Relaxed structures: CaLa3Ti4O12

In CaLa3Ti4O12, one O atom in 24 (site 7 of 8) was replaced by F or S. All runs used one cell of 40 atoms, in which the atoms and the lattice relaxed.

CaLa3Ti4O12 (Pm), relaxed in r2SCAN+D3(BJ)-ATM:
{"group": "Pm", "cell": {"a": 5.509, "b": 7.829, "c": 5.539, "beta": 90.06}, "sites": [["Ca", "1a", 0.0028, 0, 0.003], ["La", "1a", 0.5127, 0, 0.5079], ["La", "1b", 0.0103, 0.5, 0.0705], ["La", "1b", 0.5014, 0.5, 0.5746], ["O", "1a", 0.0672, 0, 0.5649], ["O", "1a", 0.4361, 0, 0.0436], ["O", "1b", 0.5683, 0.5, 0.0387], ["O", "1b", 0.9461, 0.5, 0.5246], ["O", "2c", 0.2232, 0.2873, 0.8238], ["O", "2c", 0.2954, 0.2802, 0.3279], ["O", "2c", 0.7199, 0.2226, 0.7537], ["O", "2c", 0.7956, 0.2111, 0.253], ["Ti", "2c", 0.0068, 0.2465, 0.54], ["Ti", "2c", 0.508, 0.2457, 0.0407]]}

CaLa3Ti4O12 (Pm), relaxed in HSE06:
{"group": "Pm", "cell": {"a": 5.502, "b": 7.821, "c": 5.537, "beta": 90.06}, "sites": [["Ca", "1a", 0.0028, 0, 0.9979], ["La", "1a", 0.5134, 0, 0.4985], ["La", "1b", 0.0102, 0.5, 0.0772], ["La", "1b", 0.5008, 0.5, 0.5827], ["O", "1a", 0.0678, 0, 0.5623], ["O", "1a", 0.4374, 0, 0.0443], ["O", "1b", 0.5697, 0.5, 0.0368], ["O", "1b", 0.9446, 0.5, 0.5262], ["O", "2c", 0.2202, 0.2878, 0.8255], ["O", "2c", 0.2969, 0.2815, 0.329], ["O", "2c", 0.7182, 0.2214, 0.7521], ["O", "2c", 0.7977, 0.2123, 0.2528], ["Ti", "2c", 0.0069, 0.2464, 0.5401], ["Ti", "2c", 0.5082, 0.2456, 0.0405]]}

F substituting for O (site 7 of 8) in CaLa3Ti4O12 (Pm), 1 in 24, relaxed in r2SCAN:
40
Lattice="5.5198 0 5.5677 -5.5385 0.0054 5.5825 0.0038 -7.8603 -0.0038" pbc="T T T"
La 0.027 -3.867 0.373
O -1.103 -6.205 1.394
O -1.119 -1.65 1.401
F 1.662 -5.629 1.837
O 1.654 -2.241 1.837
La -2.728 -0.019 2.77
O -0.298 -3.938 2.888
Ti 0.034 -1.935 3.002
O 0.418 -7.849 3.126
Ti -0.045 -5.931 3.05
La -2.761 -3.913 3.221
La 2.789 -3.87 3.28
O -1.557 -6.141 4.193
O 3.943 -6.097 4.171
O 3.967 -1.779 4.195
O -1.558 -1.723 4.196
O -4.327 -5.606 4.64
O 1.217 -5.576 4.571
O 1.212 -2.26 4.601
O -4.306 -2.232 4.608
Ca -5.504 -7.852 5.584
Ca 0.01 -0.037 5.56
Ti -2.67 -5.947 5.715
O 2.402 -7.855 5.794
Ti 2.798 -5.927 5.791
O -2.401 -3.945 5.768
O 3.129 -3.926 5.793
Ti -2.721 -1.936 5.805
Ti 2.79 -1.923 5.809
O -3.137 -7.851 5.874
La 0.052 -3.934 6.003
O -1.151 -6.187 6.978
O -1.132 -1.673 6.982
O 1.625 -5.653 7.409
O 1.63 -2.19 7.412
La -2.645 -0.041 8.423
O -0.304 -3.924 8.521
Ti 0.017 -5.915 8.592
Ti 0.035 -1.934 8.585
O 0.327 -7.852 8.722

F substituting for O (site 7 of 8) in CaLa3Ti4O12 (Pm), 1 in 24, relaxed in PBEsol:
40
Lattice="5.4766 -0.0007 5.5405 -5.4971 0.007 5.5571 0.0054 -7.8093 -0.0044" pbc="T T T"
La 0.025 -3.837 0.38
O -1.089 -6.164 1.379
O -1.106 -1.637 1.388
F 1.66 -5.59 1.834
O 1.646 -2.23 1.829
La -2.709 -0.017 2.745
O -0.295 -3.912 2.87
Ti -0.043 -5.889 3.032
Ti 0.034 -1.925 2.987
O 0.421 -7.797 3.11
La -2.741 -3.886 3.219
La 2.763 -3.847 3.278
O 3.902 -6.052 4.142
O -1.552 -6.1 4.163
O 3.931 -1.774 4.171
O -1.552 -1.71 4.168
O -4.3 -5.565 4.624
O 1.199 -5.536 4.555
O 1.197 -2.25 4.582
O -4.276 -2.22 4.59
Ca 0.009 -0.036 5.521
Ca -5.458 -7.799 5.554
Ti -2.649 -5.905 5.688
O -2.381 -3.918 5.737
O 2.382 -7.805 5.766
Ti 2.775 -5.885 5.763
O 3.098 -3.901 5.767
Ti -2.699 -1.927 5.777
Ti 2.767 -1.914 5.781
O -3.112 -7.8 5.852
La 0.055 -3.909 5.99
O -1.135 -6.148 6.938
O -1.116 -1.661 6.944
O 1.617 -5.617 7.379
O 1.622 -2.175 7.382
La -2.616 -0.044 8.371
O -0.302 -3.898 8.481
Ti 0.034 -1.925 8.547
Ti 0.015 -5.872 8.553
O 0.321 -7.8 8.686

F substituting for O (site 7 of 8) in CaLa3Ti4O12 (Pm), 1 in 24, relaxed in r2SCAN+D3(BJ)-ATM:
40
Lattice="5.508 -0.0001 5.5518 -5.5278 0.0054 5.5677 0.0038 -7.8432 -0.0037" pbc="T T T"
La 0.026 -3.859 0.369
O -1.099 -6.192 1.387
O -1.116 -1.645 1.396
F 1.659 -5.62 1.832
O 1.65 -2.235 1.832
La -2.725 -0.02 2.765
O -0.297 -3.929 2.881
Ti -0.044 -5.918 3.04
Ti 0.034 -1.931 2.994
O 0.418 -7.833 3.117
La -2.756 -3.905 3.21
La 2.784 -3.863 3.267
O -1.555 -6.126 4.181
O 3.934 -6.081 4.158
O 3.96 -1.777 4.184
O -1.554 -1.72 4.185
O -4.32 -5.594 4.63
O 1.214 -5.564 4.558
O 1.209 -2.255 4.588
O -4.297 -2.226 4.595
Ca 0.009 -0.035 5.547
Ca -5.494 -7.836 5.571
Ti -2.666 -5.935 5.701
O 2.395 -7.838 5.772
Ti 2.792 -5.913 5.775
O -2.399 -3.936 5.759
O 3.12 -3.918 5.782
Ti -2.717 -1.931 5.79
Ti 2.784 -1.92 5.793
O -3.134 -7.834 5.857
La 0.05 -3.925 5.983
O -1.148 -6.176 6.957
O -1.129 -1.667 6.962
O 1.622 -5.643 7.39
O 1.626 -2.184 7.391
La -2.642 -0.041 8.403
O -0.302 -3.915 8.498
Ti 0.017 -5.903 8.568
Ti 0.034 -1.93 8.561
O 0.325 -7.835 8.698

F substituting for O (site 7 of 8) in CaLa3Ti4O12 (Pm), 1 in 24, relaxed in HSE06 (doubtful: the cells may differ in a second way, such as a distortion that only some of them made, so their differences needn't come from the stated change):
40
Lattice="5.5093 0.0273 5.5391 -5.5519 -0.0089 5.5776 -0.0257 -7.839 -0.013" pbc="T T T"
La 0.084 -3.84 0.359
O -1.077 -6.22 1.382
O -1.105 -1.611 1.4
F 1.669 -5.56 1.829
O 1.67 -2.252 1.812
O -0.328 -3.875 2.807
Ti -0.091 -5.896 3.03
Ti 0.021 -1.917 2.982
La -2.702 -3.937 3.195
O 0.474 -0.028 3.155
La 2.739 -3.853 3.394
O -1.639 -6.16 4.146
O 3.91 -6.078 4.103
O -1.581 -1.685 4.196
O 3.971 -1.745 4.156
O 1.123 -5.487 4.563
O 1.163 -2.317 4.591
O -4.329 -2.171 4.629
O -4.405 -5.674 4.684
Ca -5.485 -7.841 5.54
Ca -0.069 -0.043 5.507
Ti -2.695 -5.937 5.663
O -2.445 -3.926 5.667
O 2.325 0.011 5.679
Ti 2.752 -5.897 5.769
O 3.175 -3.896 5.849
Ti -2.731 -1.93 5.783
Ti 2.769 -1.902 5.79
O -3.136 -0.007 5.958
La -0.013 -3.899 6.068
O -1.181 -6.111 6.92
O -1.158 -1.709 6.953
O 1.567 -5.607 7.425
O 1.581 -2.203 7.411
La 2.757 -0.004 8.138
La -2.674 -0.037 8.411
Ti -0.032 -5.889 8.569
O -0.332 -3.901 8.581
Ti 0.01 -1.922 8.568
O 0.276 0.013 8.633

S substituting for O (site 7 of 8) in CaLa3Ti4O12 (Pm), 1 in 24, relaxed in r2SCAN:
40
Lattice="5.5128 0.0065 5.5649 -5.6855 0.0171 5.7319 0.0075 -7.8455 -0.0166" pbc="T T T"
Ca 0.048 -7.726 0.052
La 0.025 -3.787 0.367
O -1.268 -6.237 1.496
O -1.184 -1.62 1.486
S 1.625 -5.618 1.768
O 1.61 -2.246 1.788
La -2.844 -0.032 2.874
O -0.463 -3.902 2.997
Ti -0.126 -5.929 3.133
Ti -0.014 -1.929 3.065
La -2.867 -3.911 3.241
O 0.361 -0.019 3.245
La 2.842 -3.793 3.376
O -1.656 -6.204 4.21
O 3.961 -6.05 4.198
O 4.039 -1.774 4.284
O -1.586 -1.682 4.303
O -4.374 -5.556 4.614
O 1.22 -2.263 4.617
O 1.108 -5.557 4.699
O -4.359 -2.275 4.664
Ca -0.074 -0.042 5.642
Ti -2.721 -5.955 5.742
O -2.373 -3.921 5.703
O 2.351 -7.831 5.799
Ti 2.72 -5.916 5.841
O 3.081 -3.905 5.895
Ti -2.816 -1.936 5.887
Ti 2.752 -1.888 5.872
O -3.203 -0.032 5.875
La -0.022 -3.898 6.052
O -1.171 -6.206 7.004
O -1.296 -1.658 7.147
O 1.5 -2.124 7.449
O 1.525 -5.668 7.462
O -0.419 -3.9 8.576
La -2.787 -0.042 8.574
Ti -0.097 -5.886 8.67
Ti -0.08 -1.91 8.71
O 0.188 -7.823 8.867

S substituting for O (site 7 of 8) in CaLa3Ti4O12 (Pm), 1 in 24, relaxed in PBEsol:
40
Lattice="5.4746 0.0094 5.5395 -5.6369 0.02 5.6966 0.0075 -7.7958 -0.0206" pbc="T T T"
Ca 0.056 -7.669 0.049
La 0.025 -3.766 0.38
O -1.243 -6.194 1.47
O -1.166 -1.605 1.469
S 1.628 -5.571 1.765
O 1.605 -2.242 1.782
O -0.457 -3.878 2.968
Ti -0.009 -1.919 3.044
Ti -0.121 -5.884 3.109
La -2.849 -3.884 3.23
O 0.373 -0.014 3.22
La 2.822 -3.767 3.373
O -1.656 -6.17 4.165
O 3.919 -6.004 4.165
O 4.005 -1.763 4.261
O -1.576 -1.667 4.269
O -4.349 -5.515 4.598
O -4.324 -2.262 4.641
O 1.207 -2.249 4.597
O 1.094 -5.515 4.674
Ca -0.069 -0.042 5.597
Ti -2.694 -5.912 5.705
O -2.348 -3.897 5.663
O 2.334 -7.778 5.772
Ti 2.703 -5.87 5.806
Ti 2.737 -1.876 5.841
O 3.054 -3.877 5.87
Ti -2.789 -1.93 5.854
O -3.175 -0.028 5.858
La -0.011 -3.869 6.035
O -1.15 -6.163 6.956
O -1.272 -1.647 7.101
O 1.525 -5.628 7.429
O 1.499 -2.108 7.416
La 2.651 -0.023 8.379
O -0.407 -3.871 8.528
La -2.751 -0.038 8.504
Ti -0.095 -5.842 8.625
Ti -0.075 -1.897 8.668
O 0.19 -7.768 8.822

S substituting for O (site 7 of 8) in CaLa3Ti4O12 (Pm), 1 in 24, relaxed in r2SCAN+D3(BJ)-ATM:
40
Lattice="5.5016 0.0072 5.5482 -5.6751 0.0174 5.716 0.0073 -7.8268 -0.0173" pbc="T T T"
Ca 0.047 -7.715 0.057
La 0.024 -3.785 0.36
O -1.264 -6.224 1.488
O -1.182 -1.613 1.482
S 1.622 -5.605 1.763
O 1.604 -2.24 1.779
La -2.842 -0.033 2.872
O -0.462 -3.892 2.988
Ti -0.125 -5.915 3.123
Ti -0.013 -1.925 3.054
La -2.862 -3.901 3.226
O 0.363 -0.019 3.235
La 2.838 -3.783 3.361
O -1.654 -6.188 4.197
O 3.953 -6.03 4.185
O 4.036 -1.771 4.276
O -1.579 -1.678 4.293
O -4.367 -5.539 4.601
O -4.349 -2.271 4.649
O 1.221 -2.257 4.6
O 1.105 -5.542 4.684
Ca -0.075 -0.042 5.63
Ti -2.718 -5.94 5.726
O -2.369 -3.91 5.691
O 2.345 -7.811 5.774
Ti 2.715 -5.901 5.823
O 3.072 -3.895 5.885
Ti -2.813 -1.932 5.871
Ti 2.747 -1.883 5.855
O -3.201 -0.031 5.852
La -0.022 -3.886 6.03
O -1.169 -6.194 6.982
O -1.298 -1.65 7.129
O 1.522 -5.658 7.44
O 1.492 -2.115 7.424
O -0.419 -3.89 8.549
Ti -0.099 -5.871 8.645
La -2.783 -0.041 8.558
Ti -0.082 -1.904 8.685
O 0.184 -7.803 8.845

S substituting for O (site 7 of 8) in CaLa3Ti4O12 (Pm), 1 in 24, relaxed in HSE06 (doubtful: the cells may differ in a second way, such as a distortion that only some of them made, so their differences needn't come from the stated change):
40
Lattice="5.4778 -0.0006 5.541 -5.6737 -0.0018 5.7313 -0.0004 -7.8343 0.0013" pbc="T T T"
La 0.033 -3.79 0.413
O -1.248 -6.244 1.504
O -1.15 -1.613 1.474
S 1.637 -5.614 1.785
O 1.617 -2.252 1.793
O -0.484 -3.877 2.958
Ti -0.122 -5.935 3.131
Ti -0.018 -1.921 3.066
La -2.853 -3.917 3.259
O 0.37 -0.045 3.25
La 2.797 -3.784 3.452
O -1.663 -6.206 4.207
O 3.937 -6.049 4.202
O 4.001 -1.767 4.252
O -1.614 -1.68 4.282
O -4.378 -5.579 4.635
O 1.15 -2.285 4.643
O 1.089 -5.513 4.69
O -4.382 -2.284 4.694
Ca -0.133 -0.073 5.605
Ti -2.729 -5.965 5.737
O -2.374 -3.921 5.671
O 2.297 -7.809 5.776
Ca -5.615 -7.719 5.79
Ti 2.684 -5.933 5.838
O 3.081 -3.924 5.919
Ti -2.822 -1.945 5.877
Ti 2.714 -1.886 5.868
O -3.178 -0.062 5.882
La -0.057 -3.913 6.088
O -1.176 -6.195 6.992
O -1.291 -1.691 7.125
O 1.492 -5.666 7.461
O 1.469 -2.15 7.465
La 2.634 -0.051 8.327
La -2.752 -0.062 8.527
O -0.463 -3.922 8.584
Ti -0.115 -5.898 8.671
Ti -0.1 -1.929 8.706
O 0.141 -7.827 8.843
